Relaxed structures: Ia-3 Dy2O3(110) on R32 Ga7Te10(01-12)

2 cells of Dy2O3(110) on 1 of Ga7Te10(01-12), with [001] along [01-1-1]; the film is strained by −3.3% and −3.8% in the plane and +3.4% along its normal. The learned potential PET-MAD placed the film on the substrate, for up to three pairs of terminations. DFT then relaxed up to 6 Å on each side of the interface, with the rest of the substrate held and the rest of the film rigid, and the same atoms of each slab alone.

The interface (80 Dy, 56 Ga, 120 O and 80 Te atoms), relaxed in r2SCAN+rVV10:
336
Lattice="10.2237 0 0 0 14.3833 0 0 0 61.44" pbc="T T F"
Te 0.302 5.993 6.665
Te 7.864 12.611 7.495
Ga 4.647 3.674 7.559
Ga 9.065 10.288 7.775
Te 8.714 2.454 7.906
Te 7.324 8.446 7.887
Te 1.292 10.125 8.162
Ga 9.472 0.109 8.35
Te 4.728 0.679 8.267
Ga 1.19 7.513 8.417
Te 3.774 7.214 9.005
Te 2.015 3.575 9.136
Ga 6.684 1.876 9.482
Te 4.523 11.44 9.636
Te 1.132 13.74 9.942
Ga 6.935 12.198 10.037
Ga 2.994 1.349 10.125
Te 6.25 4.316 10.309
Ga 8.119 8.37 10.348
Ga 3.726 4.992 10.477
Te 10.017 6.6 10.61
Ga 4.259 9.128 10.764
Te 8.829 10.8 11.289
Te 7.218 0.077 11.414
Ga 9.834 0.29 11.954
Te 9.843 2.925 12.005
Te 6.194 7.913 12.121
Te 2.182 9.566 12.399
Te 3.702 1.228 12.629
Ga 1.039 7.192 12.867
Te 3.054 5.436 13.024
Ga 7.157 10.139 13.248
Ga 1.985 3.023 13.258
Te 5.43 11.927 13.87
Te 0.318 13.109 13.87
Ga 8.876 3.023 14.482
Ga 3.703 10.139 14.492
Te 7.806 5.436 14.716
Ga 9.821 7.192 14.873
Te 7.158 1.228 15.111
Te 8.678 9.566 15.341
Te 4.666 7.913 15.619
Te 1.009 2.889 15.739
Ga 1.062 0.242 15.823
Te 3.673 0 16.317
Te 2.024 10.773 16.468
Te 4.481 4.233 16.859
Ga 6.587 9.157 16.953
Te 0.924 6.572 17.115
Ga 6.927 4.984 17.198
Ga 7.956 1.222 17.546
Ga 2.798 8.413 17.46
Ga 3.827 12.176 17.808
Te 9.83 13.764 17.891
Ga 4.167 1.965 18.053
Te 6.273 11.425 18.147
Te 8.73 3.581 18.538
Te 7.081 7.192 18.689
Ga 9.692 7.434 19.183
Te 9.745 10.081 19.267
Te 6.088 0.721 19.387
Te 2.076 2.375 19.665
Te 3.596 8.42 19.895
Ga 0.933 0 20.132
Te 2.948 12.628 20.29
Ga 7.051 2.947 20.514
Ga 1.878 10.214 20.524
Te 5.324 4.735 21.136
Te 0.212 5.918 21.136
Ga 8.77 10.214 21.748
Ga 3.597 2.947 21.758
Te 7.7 12.628 21.982
Ga 9.715 0 22.139
Te 7.052 8.42 22.377
Te 8.572 2.375 22.607
Te 4.56 0.721 22.885
Te 0.903 10.081 23.005
Ga 0.956 7.434 23.088
Te 3.567 7.192 23.583
Te 1.918 3.581 23.734
Te 4.375 11.425 24.125
Ga 6.481 1.965 24.219
Te 0.818 13.764 24.381
Ga 6.821 12.176 24.463
Ga 2.692 1.222 24.726
Ga 7.85 8.413 24.812
Ga 3.721 4.984 25.074
Te 9.724 6.572 25.157
Ga 4.061 9.157 25.319
Te 6.167 4.233 25.412
Te 8.624 10.773 25.804
Te 6.975 0 25.955
Ga 9.586 0.242 26.449
Te 9.639 2.889 26.533
Te 5.982 7.913 26.652
Te 1.97 9.566 26.93
Te 3.49 1.228 27.161
Ga 0.827 7.192 27.398
Te 2.842 5.436 27.556
Ga 1.772 3.023 27.789
Ga 6.945 10.139 27.78
Te 5.218 11.927 28.402
Te 0.106 13.109 28.402
Ga 8.664 3.023 29.014
Ga 3.491 10.139 29.024
Te 7.594 5.436 29.247
Ga 9.609 7.192 29.405
Te 6.946 1.228 29.643
Te 8.466 9.566 29.873
Te 4.479 7.877 30.027
Te 0.812 2.903 30.26
Ga 0.802 0.259 30.389
Te 3.427 0.084 30.882
Te 1.764 10.729 30.91
Ga 6.364 9.109 31.403
Te 0.699 6.525 31.597
Ga 2.54 8.331 31.785
Ga 7.016 4.964 31.863
Ga 7.819 1.282 32.133
Ga 3.612 12.116 32.17
Te 9.564 13.701 32.348
Te 4.47 4.26 32.476
Te 6.065 11.404 32.51
Ga 3.817 1.708 32.968
Te 8.788 3.506 33.117
Te 7.02 7.291 33.139
Te 5.938 0.42 33.941
Ga 9.673 7.152 34.015
Te 3.473 8.279 34.151
Te 9.447 9.996 34.256
Te 2.589 12.4 34.52
Te 1.94 2.063 34.745
Ga 0.345 14.057 34.942
Ga 1.64 9.833 35.112
Te 5.652 4.837 35.151
Ga 5.941 2.287 35.726
O 7.386 2.178 36.851
O 7.046 5.548 36.919
O 2.108 9.547 36.887
Dy 3.37 0.098 37.012
Dy 8.56 7.312 36.996
O 4.694 1.947 37.109
Dy 8.738 3.942 37.208
O 1.956 12.832 37.213
O 7.796 13.037 37.244
Dy 3.34 3.883 37.273
O 2.645 5.838 37.263
Dy 8.641 11.104 37.324
Dy 3.597 11.212 37.369
Dy 8.761 0.523 37.514
Dy 3.509 7.776 37.493
O 10.109 2.352 37.587
O 9.52 9.097 37.579
O 4.93 9.51 37.575
O 9.809 5.787 37.666
O 4.756 13.039 37.651
Dy 6.105 2.33 38.868
O 4.788 4.155 38.927
Dy 0.936 9.557 38.892
O 2.628 0.549 39.001
O 2.096 3.743 39.016
O 7.622 7.564 38.974
O 7.242 10.889 38.961
O 9.934 11.46 39.045
Dy 6.387 5.7 39.093
Dy 1.258 5.778 39.084
Dy 6.413 12.946 39.055
O 7.72 3.819 39.205
O 4.801 7.193 39.243
O 2.154 7.794 39.245
Dy 1.317 12.945 39.228
O 9.97 0.056 39.313
O 7.299 0.576 39.259
O 2.604 11.031 39.33
Dy 6.039 9.102 39.399
Dy 0.929 1.959 39.459
O 4.866 12.979 40.747
O 5.103 2.013 40.829
Dy 3.573 3.759 40.806
O 9.953 5.769 40.761
Dy 8.659 10.919 40.823
O 10.161 9.17 40.855
O 9.654 2.298 41.042
Dy 8.623 7.515 41.046
O 4.567 9.487 41.016
Dy 8.624 0.342 41.093
Dy 3.558 0.356 41.072
O 2.478 5.606 41.12
Dy 3.518 7.548 41.077
O 7.591 12.777 41.13
Dy 8.581 4.147 41.34
O 7.061 5.862 41.262
O 2.237 2.137 41.421
O 7.319 9.281 41.393
Dy 3.498 11.35 41.366
O 2.036 13.127 41.355
Dy 0.968 5.942 42.73
Dy 6.08 13.134 42.73
O 10.037 0.139 42.843
O 4.926 7.331 42.843
O 7.309 0.657 42.891
O 4.455 4.055 42.862
O 2.197 7.848 42.891
O 9.567 11.246 42.862
Dy 0.677 2.145 43.004
Dy 5.705 2.145 43.003
Dy 0.593 9.337 43.003
Dy 5.789 9.337 43.004
O 4.452 0.243 43.145
O 7.308 3.638 43.118
O 9.563 7.434 43.145
O 2.196 10.829 43.118
O 10.034 4.157 43.164
O 4.922 11.349 43.164
Dy 6.08 5.541 43.279
Dy 0.968 12.733 43.279
O 2.206 2.185 44.612
O 7.318 9.377 44.612
Dy 8.58 0.154 44.664
O 1.989 5.59 44.702
Dy 3.468 7.346 44.664
O 7.101 12.782 44.702
Dy 3.521 3.945 44.935
Dy 8.634 3.944 44.936
O 7.595 5.892 44.867
Dy 3.522 11.136 44.936
Dy 8.633 11.137 44.935
O 2.484 13.084 44.867
O 9.672 1.997 45.005
O 4.56 9.188 45.005
Dy 3.573 0.544 45.206
O 5.054 2.301 45.167
Dy 8.685 7.736 45.206
O 10.166 9.492 45.167
O 4.836 5.706 45.259
O 9.948 12.898 45.259
Dy 0.964 2.348 46.592
Dy 6.075 9.539 46.592
O 7.703 0.455 46.725
O 7.233 3.733 46.707
O 2.591 7.647 46.725
O 2.121 10.924 46.707
O 9.958 4.253 46.754
O 4.846 11.445 46.754
Dy 1.336 5.744 46.866
Dy 6.364 5.743 46.867
Dy 1.253 12.935 46.867
Dy 6.447 12.936 46.866
O 4.845 0.042 46.979
O 2.118 0.559 47.027
O 2.588 3.837 47.009
O 9.957 7.234 46.979
O 7.23 7.751 47.027
O 7.699 11.029 47.009
Dy 6.072 1.946 47.14
Dy 0.961 9.138 47.14
Dy 8.684 3.75 48.526
O 4.833 5.777 48.474
Dy 3.572 10.941 48.526
O 9.945 12.968 48.474
O 10.166 1.996 48.566
O 5.054 9.187 48.566
O 4.561 2.296 48.728
O 9.673 9.488 48.728
Dy 3.521 0.347 48.798
Dy 8.632 0.349 48.798
Dy 3.52 7.54 48.798
Dy 8.633 7.539 48.798
O 7.594 5.591 48.87
O 2.482 12.783 48.87
O 1.988 5.893 49.028
O 7.099 13.084 49.028
O 7.321 2.112 49.122
Dy 3.47 4.14 49.07
O 2.209 9.303 49.122
Dy 8.582 11.331 49.07
Dy 6.056 5.948 50.463
Dy 0.944 13.139 50.463
O 4.939 0.146 50.553
O 2.188 0.664 50.593
O 9.581 4.068 50.575
O 10.051 7.338 50.553
O 7.3 7.856 50.593
O 4.469 11.259 50.575
Dy 0.588 2.146 50.719
Dy 5.797 2.163 50.737
Dy 5.7 9.338 50.719
Dy 0.685 9.355 50.737
O 9.532 0.244 50.909
O 2.193 3.64 50.858
O 4.905 4.158 50.901
O 4.42 7.436 50.909
O 7.305 10.832 50.858
O 10.017 11.35 50.901
Dy 0.986 5.54 50.98
Dy 6.098 12.732 50.98
Dy 3.478 0.185 52.361
O 7.345 2.195 52.37
O 7.121 5.606 52.402
Dy 8.59 7.377 52.361
O 2.233 9.387 52.37
O 2.009 12.798 52.402
O 2.466 5.891 52.646
O 7.577 13.082 52.646
O 4.598 1.997 52.717
Dy 8.657 3.954 52.671
O 9.71 9.189 52.717
Dy 3.545 11.146 52.671
Dy 3.53 3.922 52.771
Dy 8.641 11.114 52.771
O 0.003 2.297 52.9
O 5.114 9.488 52.9
O 9.948 5.734 52.969
O 4.836 12.925 52.969
Dy 8.701 0.531 53.065
Dy 3.589 7.723 53.065
Dy 6.173 2.433 54.262
O 4.973 4.271 54.319
Dy 1.061 9.624 54.262
O 10.085 11.462 54.319
O 2.605 0.492 54.382
O 7.717 7.683 54.382
Dy 6.492 5.744 54.51
Dy 1.234 5.777 54.453
Dy 1.381 12.936 54.51
Dy 6.346 12.968 54.453
O 2.03 3.811 54.557
O 7.141 11.003 54.557
O 10.058 0.126 54.718
Dy 1.081 1.882 54.734
O 7.782 3.923 54.688
O 4.946 7.318 54.718
Dy 6.193 9.074 54.734
O 2.671 11.114 54.688
O 7.04 0.534 54.764
O 1.928 7.726 54.764

The strained slab of Ia-3 Dy2O3(110) alone (80 Dy and 120 O atoms), relaxed in r2SCAN+rVV10:
200
Lattice="10.2237 0 0 0 14.3833 0 0 0 32" pbc="T T F"
O 7.387 2.21 7.098
O 2.274 9.402 7.099
Dy 3.435 0.078 7.248
O 7.116 5.623 7.173
Dy 8.547 7.269 7.248
O 2.003 12.815 7.173
O 4.406 2.002 7.302
O 2.717 5.886 7.276
O 9.518 9.195 7.303
O 7.828 13.078 7.277
Dy 3.451 3.934 7.526
Dy 8.632 3.919 7.462
Dy 3.52 11.11 7.462
Dy 8.565 11.127 7.526
Dy 8.677 0.607 7.687
O 10.176 2.338 7.669
Dy 3.565 7.798 7.687
O 5.064 9.53 7.669
O 9.893 5.787 7.761
O 4.781 12.978 7.761
Dy 6.043 2.308 8.835
Dy 0.931 9.499 8.836
O 4.824 4.212 9.13
O 9.936 11.403 9.131
O 2.602 0.445 9.174
O 2.133 3.742 9.159
Dy 1.273 5.77 9.228
O 7.714 7.637 9.174
O 7.245 10.933 9.158
Dy 6.385 12.961 9.226
Dy 6.426 5.724 9.275
Dy 1.315 12.916 9.275
O 7.26 0.576 9.41
O 7.685 3.818 9.424
O 2.148 7.767 9.41
O 2.573 11.01 9.424
O 9.967 0.039 9.454
O 4.855 7.23 9.454
Dy 0.943 1.936 9.575
Dy 6.055 9.128 9.575
O 9.97 5.769 10.886
O 4.859 12.961 10.886
O 5.08 1.983 10.963
Dy 3.595 3.736 10.976
O 10.192 9.175 10.963
Dy 8.707 10.927 10.976
Dy 3.545 0.342 11.233
Dy 8.625 0.356 11.23
O 9.681 2.303 11.166
Dy 3.514 7.548 11.23
Dy 8.656 7.534 11.233
O 4.569 9.494 11.166
O 2.493 5.593 11.28
O 7.604 12.784 11.28
O 7.104 5.891 11.447
O 1.992 13.083 11.447
Dy 8.586 4.145 11.488
Dy 3.474 11.337 11.488
O 2.233 2.12 11.557
O 7.345 9.311 11.557
Dy 0.977 5.94 12.877
Dy 6.088 13.132 12.877
O 10.046 0.137 12.99
O 7.317 0.654 13.037
O 4.464 4.052 13.008
O 4.934 7.329 12.99
O 2.206 7.846 13.037
O 9.576 11.244 13.008
Dy 5.714 2.143 13.15
Dy 0.602 9.335 13.15
Dy 0.686 2.143 13.15
Dy 5.798 9.334 13.15
O 4.46 0.24 13.292
O 7.316 3.635 13.265
O 10.043 4.155 13.31
O 9.572 7.432 13.292
O 2.204 10.827 13.265
O 4.931 11.346 13.31
Dy 6.088 5.539 13.425
Dy 0.976 12.731 13.425
Dy 8.588 0.152 14.81
O 2.215 2.183 14.758
O 1.998 5.588 14.849
Dy 3.477 7.344 14.81
O 7.327 9.374 14.758
O 7.109 12.779 14.849
O 7.604 5.89 15.014
O 2.492 13.082 15.014
Dy 3.529 3.943 15.082
Dy 8.643 3.942 15.082
Dy 3.531 11.133 15.082
Dy 8.641 11.135 15.082
O 9.681 1.994 15.152
O 4.569 9.186 15.152
O 5.062 2.298 15.314
O 10.174 9.49 15.314
Dy 3.582 0.542 15.352
O 4.845 5.704 15.405
Dy 8.693 7.734 15.352
O 9.956 12.895 15.405
Dy 0.972 2.345 16.739
Dy 6.084 9.537 16.739
O 7.711 0.453 16.871
O 7.241 3.73 16.853
O 9.966 4.251 16.901
O 2.599 7.645 16.871
O 2.129 10.922 16.853
O 4.854 11.442 16.901
Dy 1.344 5.742 17.013
Dy 6.373 5.741 17.013
Dy 1.261 12.932 17.013
Dy 6.456 12.933 17.013
O 4.853 0.04 17.125
O 9.965 7.231 17.125
O 2.126 0.557 17.174
O 2.596 3.835 17.155
O 7.238 7.748 17.174
O 7.708 11.027 17.155
Dy 6.081 1.944 17.286
Dy 0.969 9.136 17.286
O 4.842 5.774 18.62
O 9.954 12.966 18.62
O 10.175 1.993 18.712
Dy 8.692 3.747 18.672
O 5.063 9.185 18.712
Dy 3.58 10.939 18.672
Dy 3.53 0.345 18.945
Dy 8.64 0.346 18.944
O 4.569 2.294 18.874
Dy 3.529 7.538 18.944
Dy 8.642 7.537 18.945
O 9.681 9.485 18.874
O 7.602 5.589 19.016
O 2.491 12.78 19.016
Dy 3.479 4.137 19.217
O 1.996 5.89 19.175
Dy 8.591 11.329 19.217
O 7.108 13.082 19.175
O 7.33 2.109 19.269
O 2.218 9.301 19.269
Dy 6.064 5.945 20.61
Dy 0.953 13.137 20.61
O 4.947 0.143 20.7
O 2.196 0.662 20.739
O 9.589 4.065 20.721
O 10.059 7.335 20.7
O 7.308 7.853 20.739
O 4.477 11.257 20.721
Dy 0.597 2.144 20.865
Dy 5.806 2.161 20.883
Dy 5.708 9.335 20.865
Dy 0.694 9.353 20.883
O 2.202 3.638 21.004
O 4.914 4.155 21.047
O 7.314 10.829 21.004
O 10.026 11.347 21.047
O 9.54 0.242 21.055
Dy 0.994 5.538 21.127
O 4.428 7.434 21.055
Dy 6.106 12.729 21.127
Dy 3.486 0.183 22.508
O 7.353 2.193 22.516
O 7.129 5.604 22.549
Dy 8.598 7.375 22.508
O 2.241 9.384 22.516
O 2.017 12.796 22.549
Dy 8.665 3.952 22.818
O 2.474 5.888 22.793
Dy 3.553 11.143 22.818
O 7.586 13.08 22.793
O 4.606 1.995 22.864
Dy 3.538 3.92 22.917
O 9.718 9.186 22.864
Dy 8.65 11.112 22.917
O 0.011 2.294 23.046
O 5.123 9.486 23.046
O 9.957 5.731 23.116
O 4.845 12.923 23.116
Dy 8.71 0.529 23.212
Dy 3.598 7.721 23.212
Dy 6.181 2.43 24.409
Dy 1.069 9.622 24.409
O 2.613 0.489 24.528
O 4.982 4.268 24.466
O 7.725 7.681 24.528
O 10.093 11.46 24.466
Dy 1.243 5.774 24.599
Dy 6.355 12.966 24.599
O 2.038 3.809 24.704
Dy 6.501 5.742 24.657
O 7.15 11 24.704
Dy 1.389 12.933 24.657
O 7.791 3.92 24.835
O 2.679 11.112 24.835
O 10.067 0.124 24.864
O 7.048 0.532 24.91
Dy 1.09 1.88 24.881
O 4.955 7.316 24.864
O 1.937 7.724 24.91
Dy 6.202 9.071 24.881

The interface (80 Dy, 56 Ga, 120 O and 80 Te atoms), relaxed in r2SCAN+rVV10:
336
Lattice="10.2237 0 0 0 14.3833 0 0 0 61.44" pbc="T T F"
Te 0.302 5.993 6.674
Te 7.864 12.611 7.505
Ga 4.647 3.674 7.568
Ga 9.065 10.288 7.784
Te 8.714 2.454 7.915
Te 7.324 8.446 7.897
Te 1.292 10.125 8.171
Te 4.728 0.679 8.276
Ga 9.472 0.109 8.359
Ga 1.19 7.513 8.427
Te 3.774 7.214 9.014
Te 2.015 3.575 9.145
Ga 6.684 1.876 9.492
Te 4.523 11.44 9.645
Ga 6.935 12.198 10.047
Te 1.132 13.74 9.952
Ga 2.994 1.349 10.135
Te 6.25 4.316 10.319
Ga 8.119 8.37 10.358
Ga 3.726 4.992 10.487
Te 10.017 6.6 10.62
Ga 4.259 9.128 10.773
Te 8.829 10.8 11.299
Te 7.218 0.077 11.423
Ga 9.834 0.29 11.963
Te 9.843 2.925 12.014
Te 6.194 7.913 12.13
Te 2.182 9.566 12.408
Te 3.702 1.228 12.639
Ga 1.039 7.192 12.876
Te 3.054 5.436 13.034
Ga 1.985 3.023 13.267
Ga 7.157 10.139 13.258
Te 5.43 11.927 13.88
Te 0.318 13.109 13.88
Ga 8.876 3.023 14.492
Ga 3.703 10.139 14.502
Te 7.806 5.436 14.725
Ga 9.821 7.192 14.883
Te 7.158 1.228 15.12
Te 8.678 9.566 15.351
Te 4.666 7.913 15.629
Te 1.009 2.889 15.749
Ga 1.062 0.242 15.832
Te 3.673 0 16.326
Te 2.024 10.773 16.477
Te 4.481 4.233 16.869
Ga 6.587 9.157 16.963
Te 0.924 6.572 17.125
Ga 6.927 4.984 17.207
Ga 2.798 8.413 17.47
Ga 7.956 1.222 17.556
Ga 3.827 12.176 17.818
Te 9.83 13.764 17.901
Ga 4.167 1.965 18.062
Te 6.273 11.425 18.156
Te 8.73 3.581 18.547
Te 7.081 7.192 18.699
Ga 9.692 7.434 19.193
Te 9.745 10.081 19.276
Te 6.088 0.721 19.396
Te 2.076 2.375 19.674
Te 3.596 8.42 19.904
Ga 0.933 0 20.142
Te 2.948 12.628 20.3
Ga 7.051 2.947 20.523
Ga 1.878 10.214 20.533
Te 5.324 4.735 21.145
Te 0.212 5.918 21.145
Ga 3.597 2.947 21.767
Ga 8.77 10.214 21.758
Te 7.7 12.628 21.991
Ga 9.715 0 22.149
Te 7.052 8.42 22.386
Te 8.572 2.375 22.617
Te 4.56 0.721 22.895
Te 0.903 10.081 23.015
Ga 0.956 7.434 23.098
Te 3.567 7.192 23.592
Te 1.918 3.581 23.743
Te 4.375 11.425 24.135
Ga 6.481 1.965 24.228
Te 0.818 13.764 24.39
Ga 6.821 12.176 24.473
Ga 2.692 1.222 24.735
Ga 7.85 8.413 24.821
Ga 3.721 4.984 25.084
Te 9.724 6.572 25.166
Ga 4.061 9.157 25.328
Te 6.167 4.233 25.422
Te 8.624 10.773 25.813
Te 6.975 0 25.965
Ga 9.586 0.242 26.459
Te 9.639 2.889 26.542
Te 5.982 7.913 26.662
Te 1.97 9.566 26.94
Te 3.49 1.228 27.17
Ga 0.827 7.192 27.408
Te 2.842 5.436 27.566
Ga 1.772 3.023 27.799
Ga 6.945 10.139 27.789
Te 5.218 11.927 28.411
Te 0.106 13.109 28.411
Ga 8.664 3.023 29.024
Ga 3.491 10.139 29.033
Te 7.594 5.436 29.257
Ga 9.609 7.192 29.415
Te 6.946 1.228 29.652
Te 8.466 9.566 29.883
Te 4.458 7.913 30.147
Te 0.771 2.85 30.294
Ga 0.725 0.192 30.474
Te 3.407 14.371 30.759
Te 1.699 10.748 30.877
Te 4.606 3.728 31.177
Ga 6.414 9.105 31.49
Te 0.664 6.51 31.622
Ga 6.838 5.051 31.79
Ga 2.42 8.369 31.805
Ga 3.709 12.048 31.935
Ga 7.769 1.17 32.174
Te 6.087 11.415 32.606
Te 9.564 13.743 32.573
Ga 3.833 1.721 32.74
Te 6.938 7.251 33.238
Te 8.483 3.564 33.295
Te 5.905 0.689 34.138
Ga 9.659 6.997 34.203
Te 3.301 8.52 34.199
Te 2.77 12.509 34.345
Te 1.86 2.23 34.412
Te 4.498 4.838 34.374
Te 9.312 10.044 34.376
Ga 6.363 3.25 34.979
Ga 1.531 10.304 35.036
Ga 1.081 14.284 35.332
O 9.841 14.095 36.49
O 6.949 3.162 36.758
Dy 8.479 12.214 36.782
O 1.714 10.499 36.908
O 2.26 13.958 36.909
Dy 8.201 1.276 37.025
Dy 3.348 5.303 37.073
O 7.642 6.534 37.051
Dy 8.285 8.554 37.147
Dy 3.186 1.529 37.24
Dy 3.076 8.549 37.242
O 4.596 7.098 37.343
O 7.424 10.51 37.346
Dy 8.681 4.704 37.388
O 1.808 6.694 37.387
O 4.463 10.151 37.448
Dy 3.46 12.004 37.391
O 7.152 13.724 37.366
O 9.716 2.685 37.453
O 2.448 3.441 37.595
O 4.769 1.355 38.65
Dy 6.08 6.531 38.72
O 9.79 8.652 38.669
O 9.559 12.087 38.705
Dy 0.796 13.81 38.657
O 4.597 4.773 38.836
Dy 6.051 3.126 39.023
O 10.107 5.111 38.99
Dy 5.965 10.35 38.967
Dy 0.863 10.403 39.017
O 4.935 12.352 38.964
O 2.002 1.19 39.106
Dy 0.885 3.153 39.068
O 7.088 8.42 39.093
O 7.617 1.481 39.174
O 7.449 4.773 39.239
O 2.185 12.214 39.243
Dy 0.916 6.996 39.332
O 2.354 8.801 39.342
Dy 6.131 14.106 39.293
Dy 3.482 1.569 40.711
Dy 8.546 8.802 40.689
O 5.13 6.869 40.815
O 4.6 10.172 40.822
O 10.214 14.087 40.771
O 9.72 2.972 40.855
O 2.265 3.459 40.897
Dy 3.856 4.97 40.941
O 7.338 10.699 40.854
Dy 3.737 12.166 40.944
Dy 8.942 12.181 40.941
Dy 8.864 4.968 40.964
O 5.141 3.031 41.065
O 2.239 6.449 41.063
O 9.692 6.993 41.136
O 10.194 10.289 41.068
O 7.358 13.663 41.09
O 4.632 14.16 41.118
Dy 8.576 1.178 41.228
Dy 3.479 8.352 41.227
O 2.435 1.218 42.65
Dy 0.956 2.974 42.611
O 7.329 5.005 42.559
O 7.546 8.41 42.65
Dy 6.067 10.166 42.611
O 2.217 12.197 42.559
O 7.052 1.521 42.814
O 1.94 8.712 42.814
Dy 0.901 6.764 42.883
Dy 6.015 6.765 42.883
Dy 0.903 13.957 42.883
Dy 6.013 13.956 42.883
O 10.087 4.817 42.952
O 4.975 12.008 42.952
O 4.482 5.121 43.114
O 9.593 12.312 43.114
O 9.811 1.335 43.206
Dy 5.963 3.365 43.153
O 4.699 8.526 43.206
Dy 0.851 10.556 43.153
Dy 8.572 5.168 44.539
Dy 3.46 12.359 44.539
O 1.833 3.275 44.672
O 2.303 6.553 44.654
O 9.802 7.073 44.701
O 6.945 10.467 44.672
O 7.415 13.744 44.654
O 4.69 14.265 44.701
Dy 3.088 1.372 44.813
Dy 8.283 1.372 44.814
Dy 3.171 8.563 44.814
Dy 8.2 8.564 44.813
O 4.691 2.862 44.926
O 9.803 10.054 44.926
O 7.418 3.379 44.974
O 6.948 6.657 44.956
O 2.306 10.571 44.974
O 1.836 13.849 44.956
Dy 3.463 4.766 45.087
Dy 8.575 11.958 45.087
O 9.814 1.405 46.421
O 4.702 8.597 46.421
O 9.593 4.816 46.513
Dy 0.852 6.57 46.473
O 4.481 12.007 46.513
Dy 5.964 13.761 46.473
Dy 0.903 3.168 46.745
Dy 6.014 3.167 46.745
O 4.974 5.116 46.675
Dy 0.902 10.359 46.745
Dy 6.015 10.36 46.745
O 10.086 12.308 46.675
O 7.054 1.22 46.817
O 1.942 8.411 46.817
O 2.436 1.521 46.975
Dy 6.065 6.96 47.017
O 7.548 8.713 46.975
Dy 0.954 14.151 47.017
O 2.214 4.932 47.069
O 7.326 12.123 47.069
Dy 8.567 1.571 48.403
Dy 3.456 8.762 48.403
O 4.61 2.959 48.516
O 10.192 6.875 48.534
O 9.722 10.151 48.516
O 5.08 14.066 48.534
O 7.338 3.477 48.563
O 2.227 10.668 48.563
Dy 3.746 4.965 48.676
Dy 8.942 4.965 48.675
Dy 3.83 12.157 48.675
Dy 8.858 12.157 48.676
O 10.196 3.063 48.818
O 7.34 6.457 48.791
O 4.613 6.977 48.836
O 5.084 10.254 48.818
O 2.228 13.649 48.791
O 9.725 14.169 48.836
Dy 3.456 1.17 48.951
Dy 8.568 8.361 48.951
Dy 6.074 2.968 50.349
O 2.203 4.99 50.27
Dy 0.963 10.16 50.349
O 7.315 12.181 50.27
O 7.55 1.22 50.378
O 2.438 8.411 50.378
O 1.937 1.518 50.552
Dy 0.891 6.766 50.598
Dy 6.032 6.756 50.605
O 7.049 8.71 50.552
Dy 0.921 13.947 50.605
Dy 6.003 13.957 50.598
O 4.982 4.812 50.661
O 10.094 12.004 50.661
O 4.686 1.339 50.948
Dy 0.839 3.37 50.857
O 9.577 5.122 50.872
O 9.797 8.531 50.948
Dy 5.95 10.562 50.857
O 4.465 12.313 50.872
Dy 3.496 5.165 52.265
Dy 8.608 12.356 52.265
O 6.966 3.285 52.414
O 7.407 6.538 52.421
O 4.69 7.074 52.381
O 1.855 10.476 52.414
O 2.295 13.729 52.421
O 9.802 14.265 52.381
Dy 3.168 1.345 52.619
Dy 8.226 1.383 52.562
Dy 8.28 8.536 52.619
Dy 3.114 8.575 52.562
O 9.824 2.898 52.706
O 2.302 3.372 52.682
O 1.828 6.657 52.657
O 4.712 10.089 52.706
O 7.414 10.564 52.682
O 6.94 13.848 52.657
Dy 8.615 4.804 52.992
Dy 3.503 11.995 52.992
O 4.75 1.345 54.108
O 9.861 8.537 54.108
O 4.491 4.785 54.171
Dy 5.98 6.506 54.163
O 9.603 11.977 54.171
Dy 0.868 13.698 54.163
Dy 0.974 3.169 54.324
Dy 6.085 10.361 54.324
Dy 6.028 3.194 54.394
Dy 0.917 10.385 54.394
O 1.718 1.23 54.566
O 0.039 5.101 54.551
Dy 0.99 7.036 54.595
O 6.829 8.422 54.566
O 5.151 12.292 54.551
Dy 6.102 14.227 54.595
O 7.54 1.469 54.677
O 7.278 4.906 54.736
O 2.428 8.661 54.677
O 2.166 12.097 54.736
